Relaxed point defects in Ba4HfTi3O12 (I4mm)

Each is one defect in a periodic cell, named by the atoms that it adds and removes. Nearby atoms may have rearranged, and its site needn't be the most stable one. Unless it was free, the lattice is the bulk crystal's, which may come from another functional.

One interstitial Ag atom (AgBa16Hf4O48Ti12, net moment 0.3 μB), relaxed in r2SCAN with the lattice free:
81
Lattice="0.0053 -8.1723 -8.1648 -0.0036 -8.1592 8.1522 -8.2084 -0.0057 -8.1544" pbc="T T T"
Hf -8.202 -8.159 -14.276
O -4.119 -8.211 -12.181
Ti -4.031 -8.221 -10.279
O -6.282 -12.283 -10.16
O -4.178 -10.191 -10.172
O -6.248 -8.186 -10.184
O -2.212 -8.23 -10.151
Ti -8.092 -8.076 -10.195
O -4.16 -6.206 -10.166
O -6.213 -4.11 -10.156
Ti -8.185 -4.03 -10.237
Ag -8.169 -13.85 -8.557
O -4.108 -12.257 -8.065
Ba -6.137 -10.225 -8.146
Ba -6.185 -6.147 -8.131
O -4.144 -4.099 -8.071
O -4.195 -8.227 -8.039
Ba -2.522 -6.293 -8.028
Ti -8.092 -4.076 -6.201
Ti -3.928 -12.319 -6.062
Ti -8.045 -12.209 -6.078
O -2.103 -12.22 -6.092
O -4.123 -10.19 -6.06
Ti -4.154 -8.323 -6.113
Hf -8.201 -8.202 -6.064
O -2.14 -8.168 -6.083
O -4.183 -6.072 -6.05
O -0.033 -6.06 -6.084
O -6.26 -4.062 -6.092
O -4.116 -2.024 -6.054
O -4.032 -14.224 -6.043
O -6.219 -12.259 -6.036
O -6.119 -8.189 -6.037
Ti -4.015 -4.162 -6.046
O -2.197 -4.101 -6.038
Ba -6.114 -14.3 -4.074
O -4.086 -12.243 -4.091
O -0.023 -12.17 -4.085
Ba -2.049 -10.171 -4.123
Ba -6.125 -6.143 -4.061
Ba -2.026 -6.128 -4.066
O -4.179 -4.085 -4.078
Ba -6.127 -2.009 -4.107
Ba -6.12 -10.232 -4.043
O -4.106 -8.203 -3.999
O -0.015 -8.144 -4.026
O -0.012 -4.115 -3.972
Ba -2.02 -2.086 -4.032
Ti 0 -12.01 -2.282
O -0.022 -10.204 -2.121
Ti -8.043 -8.186 -2.056
Ti -3.943 -8.205 -2.11
Hf -4.084 -12.258 -2.012
O -1.961 -12.285 -1.999
O -4.092 -10.178 -2.005
O -6.206 -8.228 -1.991
O -2.108 -8.187 -2.032
O -4.101 -6.207 -2.004
O -0.009 -6.189 -1.997
Hf -4.113 -4.091 -2.007
O -2.03 -4.106 -1.998
O -0.008 -2.132 -1.992
Ba -6.121 -10.218 0.015
Ba -2.04 -10.227 0.024
O -0.017 -8.214 -0.018
Ba -1.959 -6.144 0.012
Ba -2.034 -2.052 0
O -0.039 -0.019 -0.045
O -4.026 -8.23 0.112
O -0.013 -4.112 0.069
O -0.022 -11.878 0.243
Ba -5.633 -6.278 0.151
O -0.024 -2.073 2.03
Ti -4.035 -8.327 2.059
O -6.099 -8.153 2.069
O -2.105 -8.192 2.12
O -0.023 -6.08 2.097
O -0.015 -10.256 2.211
Ba -2.037 -6.156 4.106
O -0.013 -8.304 4.161
O -0.022 -6.342 5.796
